Relaxed structures: RbLiTe

In RbLiTe, every Li atom was replaced by Na or K. Each began in the structure of RbLiTe, and the atoms and the lattice relaxed within its symmetry.

RbNaTe (P4/nmm), relaxed in PBEsol (VASP):
{"group": "P4/nmm", "origin": 2, "cell": {"a": 5.117, "c": 8.361}, "sites": [["Na", "2a", 0.25, 0.75, 0], ["Rb", "2c", 0.25, 0.25, 0.6541], ["Te", "2c", 0.25, 0.25, 0.2161]]}

RbKTe (P4/nmm), relaxed in PBEsol (VASP):
{"group": "P4/nmm", "origin": 2, "cell": {"a": 5.336, "c": 9.048}, "sites": [["K", "2a", 0.25, 0.75, 0], ["Rb", "2c", 0.25, 0.25, 0.6364], ["Te", "2c", 0.25, 0.25, 0.2401]]}
